Relaxed structures from a DFT study of the aqueous equilibrium [TiOCl2(H2O)3] ⇌ [TiOCl2(OH)(H2O)2]⁻ + H⁺

They can include metastable forms and fragments. Learned potentials proposed many of the starting structures.

A dissolved species (2 Cl, 6 H, 4 O and 1 Ti atoms, singlet), relaxed in B3LYP-D4 in a continuum of water:
13
pbc="F F F"
Ti -0.648 -0.836 0.225
Cl -1.943 -0.99 -1.73
Cl -2.353 -0.139 1.671
O 1.041 -0.689 -1.178
O -0.448 1.627 -0.191
O 0.859 -0.101 1.547
O -0.435 -2.396 0.652
H -1.272 2.105 -0.004
H 1.185 0.801 1.388
H 0.831 -0.449 -2.096
H -0.232 1.848 -1.111
H 1.787 -0.123 -0.916
H 1.629 -0.658 1.745

A dissolved species (2 Cl, 4 H, 3 O and 1 Ti atoms, singlet), relaxed in B3LYP-D4 in a continuum of water:
10
pbc="F F F"
Ti 0.474 0.399 -0.557
Cl 1.702 -0.827 -2.117
Cl -0.564 1.805 -2.088
O 0.312 -1.473 0.447
O -1.17 0.65 0.769
O 1.566 1.309 0.228
H 0.989 -2.156 0.308
H 0.095 -1.477 1.395
H -2.017 0.218 0.557
H -1.386 1.553 1.059

A dissolved species (2 Cl, 6 H, 4 O and 1 Ti atoms, singlet), relaxed in B3LYP-D4 in a continuum of water:
13
pbc="F F F"
Ti -0.701 -0.804 0.217
Cl -1.971 -0.871 -1.761
Cl -2.385 -0.02 1.641
O 1.018 -0.743 -1.158
O -0.339 1.648 -0.173
O 0.822 -0.157 1.563
O -0.584 -2.377 0.633
H -1.139 2.181 -0.04
H 1.175 0.737 1.413
H 0.817 -0.553 -2.089
H -0.046 1.855 -1.075
H 1.755 -0.157 -0.917
H 1.577 -0.74 1.746

A dissolved species (2 Cl, 6 H, 4 O and 1 Ti atoms, singlet), relaxed in B3LYP-D4 in a continuum of water:
13
pbc="F F F"
Ti -0.379 0.001 -0.591
Cl -1.158 1.972 0.481
Cl 0.926 -1.967 -0.859
O -0.509 -0.778 1.494
O 1.57 0.777 0.155
O -0.041 0.728 -2.197
O -1.981 -0.732 -0.939
H 1.546 1.432 0.872
H 0.156 -1.431 1.768
H -0.566 -0.127 2.213
H 2.245 0.124 0.404
H -2.544 -1.244 -0.336
H 0.736 1.244 -2.467

A dissolved species (2 Cl, 6 H, 4 O and 1 Ti atoms, singlet), relaxed in B3LYP-D4 in a continuum of water:
13
pbc="F F F"
Ti -0.342 -0.688 -0.294
Cl 0.63 0.083 -2.321
Cl -0.615 -0.863 2.064
O -2.008 0.557 -0.506
O 0.431 1.601 0.416
O -1.09 -2.047 -0.792
O 1.648 -1.413 0.117
H -1.981 1.442 -0.103
H -2.91 0.211 -0.405
H 1.154 1.962 -0.122
H 0.743 1.65 1.334
H 2.381 -1.081 -0.427
H 1.959 -1.415 1.038

A dissolved species (2 Cl, 6 H, 4 O and 1 Ti atoms, singlet), relaxed in B3LYP-D4 in a continuum of water:
13
pbc="F F F"
Ti -0.709 -0.805 0.201
Cl -1.984 -0.866 -1.771
Cl -2.395 -0.029 1.629
O 0.995 -0.748 -1.187
O -0.351 1.646 -0.179
O 0.809 -0.153 1.556
O -0.579 -2.377 0.62
H -1.153 2.178 -0.06
H 1.166 0.738 1.399
H 0.849 -0.311 -2.043
H -0.04 1.857 -1.074
H 1.831 -0.393 -0.842
H 1.561 -0.737 1.75

A dissolved species with 12 outer waters (2 Cl, 30 H, 16 O and 1 Ti atoms, singlet), relaxed in B3LYP-D4 in a continuum of water:
49
pbc="F F F"
Ti -1.321 -0.026 -1.54
Cl -2.175 2.072 -0.519
Cl -0.067 -2.016 -2.107
O -1.41 -0.788 0.416
O 0.628 0.632 -0.743
O -0.957 0.817 -3.103
O -2.918 -0.704 -1.884
H 0.608 1.216 0.057
H -0.623 -1.055 0.967
H -2.228 -0.868 0.963
H 1.328 -0.055 -0.555
H -3.444 -1.401 -1.369
H -0.158 1.363 -3.254
O -4.148 -2.547 -0.479
H -3.387 -3.181 -0.423
H -4.151 -2.104 0.395
O 2.582 -1.055 -0.084
H 3.371 -0.446 -0.092
H 2.755 -1.74 -0.748
O 0.676 -1.557 1.879
H 1.439 -1.447 1.268
H 0.765 -0.845 2.561
O -1.896 -4.111 -0.394
H -1.317 -3.536 -0.932
H -1.528 -4.035 0.52
O 0.824 0.573 3.579
H 0.101 0.603 4.223
H 0.593 1.246 2.897
O 4.199 2.433 -2.24
H 3.233 2.471 -2.457
H 4.449 3.346 -2.032
O 1.504 2.308 -2.752
H 1.322 1.698 -2.001
H 0.995 3.116 -2.506
O -0.247 4.294 -1.922
H 0.072 4.872 -1.212
H -0.865 3.676 -1.479
O 4.612 0.715 -0.145
H 4.63 1.242 0.668
H 4.458 1.369 -0.875
O -3.675 -1.089 1.888
H -3.563 -1.555 2.732
H -4.17 -0.282 2.103
O 0.341 2.248 1.432
H -0.577 2.449 1.164
H 0.807 3.099 1.41
O -0.876 -3.807 2.159
H -0.342 -4.559 2.457
H -0.248 -3.048 2.11

A dissolved species with 12 outer waters (2 Cl, 30 H, 16 O and 1 Ti atoms, singlet), relaxed in B3LYP-D4 in a continuum of water:
49
pbc="F F F"
Ti 0.094 0.084 -0.181
Cl -0.472 2.276 0.867
Cl 0.92 -2.095 -0.653
O 0.027 -0.499 1.93
O 2.081 0.511 0.43
O 0.326 0.825 -1.775
O -1.632 -0.45 -0.308
H 2.693 1.166 0.006
H 0.428 -1.355 2.253
H 0.315 0.191 2.547
H 2.607 -0.17 0.927
H -2.046 -1.049 0.372
H 0.981 1.479 -2.204
O 3.336 -1.443 1.798
H 2.594 -2.012 2.097
H 3.759 -1.136 2.615
O 2.045 4.302 0.635
H 1.26 3.728 0.753
H 2.319 4.532 1.537
O 2.663 0.561 -4.89
H 1.926 -0.046 -4.631
H 3.474 0.06 -4.719
O -5.216 -1.613 0.225
H -4.917 -0.777 -0.22
H -5.96 -1.352 0.787
O -1.103 -4.202 1.786
H -1.792 -3.508 1.663
H -1.491 -4.834 2.41
O 1.038 -2.83 2.746
H 1.019 -2.915 3.712
H 0.301 -3.408 2.413
O 2.03 2.393 -2.925
H 2.376 1.796 -3.632
H 2.733 2.449 -2.24
O 0.468 -0.875 -4.019
H 0.684 -1.759 -3.683
H 0.315 -0.34 -3.21
O -2.858 -2.071 1.476
H -3.777 -1.989 1.104
H -2.885 -1.618 2.333
O 3.571 2.474 -0.652
H 3.15 3.22 -0.15
H 4.526 2.542 -0.504
O -4.111 0.577 -1.001
H -4.102 1.333 -0.37
H -3.194 0.229 -0.925
O -3.714 2.649 0.84
H -4.045 2.421 1.723
H -2.743 2.547 0.908

A dissolved species with 12 outer waters (2 Cl, 30 H, 16 O and 1 Ti atoms, singlet), relaxed in B3LYP-D4 in a continuum of water:
49
pbc="F F F"
Ti -0.224 -1.645 0.131
Cl -1.406 -2.451 -1.794
Cl -2.243 -1.659 1.485
O 1.366 -1.07 -1.067
O -1.052 0.582 -0.776
O 0.58 -0.339 1.542
O 0.499 -3.009 0.674
H -0.543 1.298 -0.34
H 0.481 0.644 1.441
H 1.454 -0.119 -1.333
H -0.858 0.651 -1.743
H 2.276 -1.338 -0.721
H 1.49 -0.537 1.898
O -4 -0.484 -2.3
H -3.252 -1.092 -2.134
H -4.035 0.066 -1.49
O -2.997 1.187 -4.242
H -3.419 0.615 -3.551
H -3.334 2.08 -4.074
O 0.099 2.251 1.062
H -0.763 2.598 1.416
H 0.746 2.968 1.131
O 2.949 -1.135 2.481
H 2.57 -1.967 2.878
H 3.391 -0.661 3.2
O -2.405 2.904 1.873
H -2.916 2.325 1.259
H -2.699 3.806 1.673
O 1.776 1.503 -1.9
H 1.465 2.12 -1.218
H 1.061 1.481 -2.572
O -0.435 0.802 -3.449
H -1.337 1.01 -3.811
H -0.237 -0.094 -3.761
O -3.546 1.046 0.104
H -3.639 0.298 0.719
H -2.635 0.907 -0.269
O 1.589 -3.343 3.214
H 1.247 -3.392 2.294
H 0.826 -2.959 3.706
O 3.77 -1.554 -0.144
H 3.63 -1.376 0.813
H 4.15 -0.727 -0.524
O -0.704 -2.184 4.321
H -1.185 -1.983 3.493
H -0.511 -1.314 4.705
O 4.471 0.742 -1.52
H 4.915 1.473 -1.063
H 3.57 1.076 -1.718

A dissolved species with 12 outer waters (2 Cl, 30 H, 16 O and 1 Ti atoms, singlet), relaxed in B3LYP-D4 in a continuum of water:
49
pbc="F F F"
Ti -1.494 -0.335 0.825
Cl -3.285 -0.213 -0.687
Cl -2.745 0.532 2.666
O -0.249 -0.429 -0.813
O -1.09 2.147 0.217
O 0.277 0.073 1.856
O -1.494 -1.95 1.211
H -1.696 2.771 0.678
H 0.875 0.819 1.564
H -0.541 -0.27 -1.755
H -1.255 2.269 -0.752
H 0.733 -0.234 -0.785
H 0.814 -0.735 2.038
O -2.174 -3.234 3.584
H -1.95 -2.761 2.752
H -2.101 -2.555 4.272
O 3.358 -1.98 0.445
H 4.105 -1.805 1.037
H 2.613 -2.227 1.039
O -0.767 -0.084 -3.385
H -1.135 -0.991 -3.538
H 0.193 -0.112 -3.618
O -1.498 2.437 -2.478
H -0.856 3.039 -2.882
H -1.3 1.555 -2.867
O -1.838 -2.586 -3.474
H -1.646 -2.979 -2.587
H -1.458 -3.209 -4.112
O -2.897 3.617 1.71
H -2.5 4.249 2.329
H -3.029 2.804 2.234
O 1.55 2.15 0.827
H 0.631 2.393 0.553
H 1.896 2.878 1.395
O 1.972 -0.05 -3.625
H 2.184 0.089 -2.672
H 2.347 0.718 -4.083
O 1.167 -2.486 2.067
H 0.248 -2.629 1.759
H 1.231 -2.933 2.924
O -1.346 -3.704 -0.986
H -0.446 -4.062 -0.958
H -1.392 -3.089 -0.22
O 2.328 0.155 -0.885
H 2.78 -0.565 -0.376
H 2.274 0.938 -0.292
O 2.533 4.179 2.407
H 3.405 4.487 2.115
H 2.669 3.906 3.329

A dissolved species (2 Cl, 1 H, 2 O and 1 Ti atoms, charge -1, singlet), relaxed in B3LYP-D4 in a continuum of water:
6
pbc="F F F"
Ti 0.031 0.327 0.125
Cl -0.736 1.9 -1.388
Cl 2.214 0.827 0.704
O -0.035 -1.346 -0.639
O -0.914 0.368 1.475
H -0.56 -2.076 -0.277

A dissolved species (2 Cl, 5 H, 4 O and 1 Ti atoms, charge -1, singlet), relaxed in B3LYP-D4 in a continuum of water:
12
pbc="F F F"
Ti 0.076 0.388 0.952
Cl -1.574 1.834 -0.116
Cl 1.819 -1.318 0.876
O 0.715 1.425 2.068
O -0.826 -1.154 -0.866
O -1.132 -0.583 2.014
O 1.27 1.104 -0.826
H 1.846 0.429 -1.221
H -1.627 -1.265 1.533
H 0.738 1.468 -1.553
H -1.196 -0.646 -1.605
H -0.112 -1.684 -1.255

A dissolved species (2 Cl, 3 H, 3 O and 1 Ti atoms, charge -1, singlet), relaxed in B3LYP-D4 in a continuum of water:
9
pbc="F F F"
Ti 0.466 0.16 -0.343
Cl 0.016 -2.156 -0.819
Cl -0.553 2.175 0.49
O 2.077 0.269 -0.018
O 0.368 0.693 -2.136
O -0.287 -0.527 1.622
H -0.893 0.073 2.089
H -0.681 -1.414 1.659
H -0.512 0.727 -2.544

A dissolved species (2 Cl, 5 H, 4 O and 1 Ti atoms, charge -1, singlet), relaxed in B3LYP-D4 in a continuum of water:
12
pbc="F F F"
Ti 0.077 0.46 0.922
Cl -1.461 1.878 -0.343
Cl 1.738 -1.319 1.062
O 0.719 1.564 1.969
O -0.852 -1.189 -0.79
O -1.221 -0.352 2.012
O 1.353 0.963 -0.867
H 1.894 0.228 -1.202
H -1.729 -1.051 1.571
H 0.852 1.302 -1.627
H -1.204 -0.711 -1.557
H -0.164 -1.772 -1.149

A dissolved species (2 Cl, 5 H, 4 O and 1 Ti atoms, charge -1, singlet), relaxed in B3LYP-D4 in a continuum of water:
12
pbc="F F F"
Ti 0.348 0.242 -0.946
Cl 1.745 -1.707 -0.315
Cl -0.963 -1.055 -2.474
O -0.941 1.583 -0.605
O 1.373 1.041 -1.964
O 1.243 0.953 0.964
O -1.091 -0.958 0.835
H -1.628 1.336 0.034
H 0.606 1.37 1.568
H 1.692 0.26 1.477
H -0.521 -1.72 1.032
H -1.863 -1.345 0.392

A dissolved species (2 Cl, 3 H, 3 O and 1 Ti atoms, charge -1, singlet), relaxed in B3LYP-D4 in a continuum of water:
9
pbc="F F F"
Ti 0.009 -0.329 0.173
Cl 0.061 -2.415 1.255
Cl -0.038 1.874 -0.962
O 1.844 -0.247 0.015
O -0.828 0.502 1.589
O -0.999 -0.957 -1.234
H -1.259 -0.376 -1.965
H 2.275 0.506 -0.418
H -1.064 1.442 1.547

A dissolved species (2 Cl, 1 H, 2 O and 1 Ti atoms, charge -1, singlet), relaxed in B3LYP-D4 in a continuum of water:
6
pbc="F F F"
Ti -0.281 0.256 -0.162
Cl -0.334 1.516 1.772
Cl 1.268 1.163 -1.613
O 0.131 -1.508 0.221
O -1.769 0.246 -0.872
H 0.985 -1.675 0.654

A dissolved species (2 Cl, 3 H, 3 O and 1 Ti atoms, charge -1, singlet), relaxed in B3LYP-D4 in a continuum of water:
9
pbc="F F F"
Ti -0.01 0.065 -0.083
Cl -0.112 -2.09 1.026
Cl 0.008 2.213 -1.151
O 1.807 -0.128 -0.263
O -0.779 0.8 1.423
O -1.085 -0.583 -1.44
H -1.349 -0.015 -2.181
H 2.349 -0.55 0.422
H -0.831 0.289 2.246

A dissolved species with 12 outer waters (2 Cl, 29 H, 16 O and 1 Ti atoms, charge -1, singlet), relaxed in B3LYP-D4 in a continuum of water:
48
pbc="F F F"
Ti -1.19 -0.185 1.383
Cl -2.839 0.945 -0.131
Cl 0.631 -1.627 2.173
O -1.059 1.045 2.486
O -1.245 -1.903 -0.549
O -2.531 -1.239 2.157
O 0.31 0.575 0.027
H 0.706 0.012 -0.695
H -2.871 -2.025 1.676
H 0.083 1.441 -0.415
H -1.413 -1.442 -1.405
H -0.44 -2.439 -0.722
O 0.273 4.719 0.568
H 0.507 4.137 1.34
H 1.088 5.197 0.354
O 2.666 1.166 1.38
H 2.733 0.513 2.095
H 1.825 0.932 0.922
O -3.26 -3.405 0.484
H -4.089 -3.228 0.015
H -2.564 -2.935 -0.039
O 1.081 -3.166 -1.491
H 1.271 -2.282 -1.893
H 0.979 -3.785 -2.229
O -0.448 2.823 -1.203
H -1.388 2.653 -1.007
H -0.177 3.579 -0.613
O -3.81 -0.532 4.425
H -4.502 -1.192 4.572
H -3.362 -0.82 3.587
O 0.286 1.352 -3.422
H 0.403 1.836 -4.253
H 0.09 2.027 -2.732
O 0.84 3.022 2.616
H 1.612 2.515 2.289
H 0.114 2.351 2.607
O 3.987 -0.353 -0.668
H 3.782 -1.243 -0.293
H 3.671 0.263 0.027
O 3.093 -2.786 0.389
H 2.467 -2.418 1.042
H 2.493 -3.09 -0.328
O 1.6 -0.591 -2.015
H 2.516 -0.393 -1.705
H 1.333 0.095 -2.665
O -1.838 -0.416 -2.826
H -2.32 0.151 -2.192
H -1.093 0.151 -3.126

A dissolved species with 12 outer waters (2 Cl, 29 H, 16 O and 1 Ti atoms, charge -1, singlet), relaxed in B3LYP-D4 in a continuum of water:
48
pbc="F F F"
Ti -1.234 0.036 0.067
Cl -2.841 1.218 -1.31
Cl 0.373 -1.693 0.883
O -0.437 1.333 0.765
O -2.407 -2.014 -0.975
O -2.46 -0.368 1.433
O -0.13 -0.097 -1.725
H 0.743 -0.57 -1.794
H -3.043 -1.137 1.338
H -0.565 -0.087 -2.62
H -3.321 -1.731 -1.128
H -2.091 -2.302 -1.865
O -1.538 -2.77 -3.498
H -0.593 -3.065 -3.387
H -1.995 -3.491 -3.957
O 0.323 4.786 3.267
H -0.423 4.209 2.982
H 1.123 4.243 3.107
O 1.918 2.558 -0.001
H 1.063 2.105 0.188
H 2.258 2.782 0.893
O 3.614 0.998 -1.438
H 4.438 0.93 -0.933
H 3.014 1.565 -0.882
O 0.003 -4.524 -0.554
H -0.003 -3.667 -0.077
H -0.934 -4.718 -0.712
O -1.965 0.722 3.913
H -0.988 0.719 3.89
H -2.209 0.279 3.063
O 2.253 -1.316 -1.701
H 2.102 -1.613 -0.784
H 2.83 -0.509 -1.618
O 0.994 -3.547 -2.963
H 1.505 -2.76 -2.685
H 0.721 -3.968 -2.114
O 0.833 0.897 3.168
H 1.222 0.01 3.111
H 0.399 1.029 2.289
O -1.77 3.143 2.394
H -1.967 2.457 3.067
H -1.314 2.613 1.702
O -1.477 -0.112 -4.041
H -2.271 0.274 -3.633
H -1.615 -1.089 -3.993
O 2.49 3.026 2.712
H 3.35 3.015 3.159
H 2.023 2.201 2.994

A dissolved species with 12 outer waters (2 Cl, 25 H, 14 O and 1 Ti atoms, charge -1, singlet), relaxed in B3LYP-D4 in a continuum of water:
42
pbc="F F F"
Ti 0.06 2.641 -0.501
Cl -0.465 4.179 -2.12
Cl 2.244 2.947 0.188
O -0.147 0.943 -1.154
O -0.943 2.831 0.81
H -0.744 0.279 -0.703
O -1.581 -0.874 0.2
H -1.007 -1.667 0.074
H -1.349 -0.503 1.087
O 0.219 -2.871 -0.44
H 0.925 -2.203 -0.634
H 0.579 -3.438 0.26
O 1.858 0.567 2.615
H 2.33 -0.162 2.142
H 2.026 1.352 2.066
O 0.142 -3.823 -3.051
H 0.143 -3.611 -2.088
H 0.579 -4.685 -3.119
O 1.971 -0.898 -1.189
H 2.02 -1.167 -2.141
H 1.321 -0.161 -1.17
O 1.717 -1.635 -3.821
H 1.054 -0.918 -3.957
H 1.179 -2.441 -3.643
O 3.2 -1.384 1.207
H 2.935 -2.276 1.478
H 2.813 -1.266 0.308
O -0.889 0.544 2.447
H -0.986 1.36 1.906
H 0.092 0.462 2.545
O -0.159 0.416 -3.88
H -0.163 0.656 -2.924
H 0.104 1.228 -4.339
O -1.649 4.366 2.975
H -1.373 3.865 2.17
H -0.898 4.945 3.176
O -4.29 -1.217 -0.173
H -4.61 -1.75 0.569
H -3.321 -1.123 -0.011
O -1.748 2.1 4.668
H -1.731 2.945 4.167
H -1.456 1.445 3.999

A dissolved species with 12 outer waters (2 Cl, 25 H, 14 O and 1 Ti atoms, charge -1, singlet), relaxed in B3LYP-D4 in a continuum of water:
42
pbc="F F F"
Ti 0.104 -1.245 -2.308
Cl -1.213 0.185 -3.55
Cl 1.84 -2.014 -3.591
O -0.868 -2.641 -1.68
O 0.713 -0.41 -0.991
H -0.881 -2.888 -0.712
O 1.528 -1.744 1.274
H 1.331 -1.249 0.446
H 1.555 -1.05 1.98
O 1.653 0.245 3.157
H 0.801 0.357 3.606
H 1.785 1.087 2.657
O 1.936 2.052 -0.924
H 1.594 1.128 -0.94
H 1.214 2.556 -1.372
O -2.098 3.615 -0.28
H -1.622 3.392 0.556
H -2.689 2.84 -0.414
O -1.52 -4.693 -3.425
H -2.48 -4.808 -3.363
H -1.316 -3.967 -2.791
O -0.223 3.195 -2.226
H -0.532 2.391 -2.677
H -0.909 3.367 -1.529
O -0.7 -3.293 0.924
H -1.431 -3.002 1.491
H 0.077 -2.738 1.189
O -1.322 0.166 0.83
H -0.591 -0.016 0.195
H -1.408 -0.648 1.348
O -0.847 2.648 2.008
H 0.13 2.747 1.958
H -1.004 1.729 1.694
O 1.922 2.567 1.705
H 2.583 3.239 1.927
H 1.983 2.424 0.718
O 3.938 -3.026 0.887
H 3.087 -2.554 1.061
H 4.415 -2.988 1.729
O -3.488 1.189 -0.545
H -4.272 1.129 0.021
H -2.775 0.725 -0.044
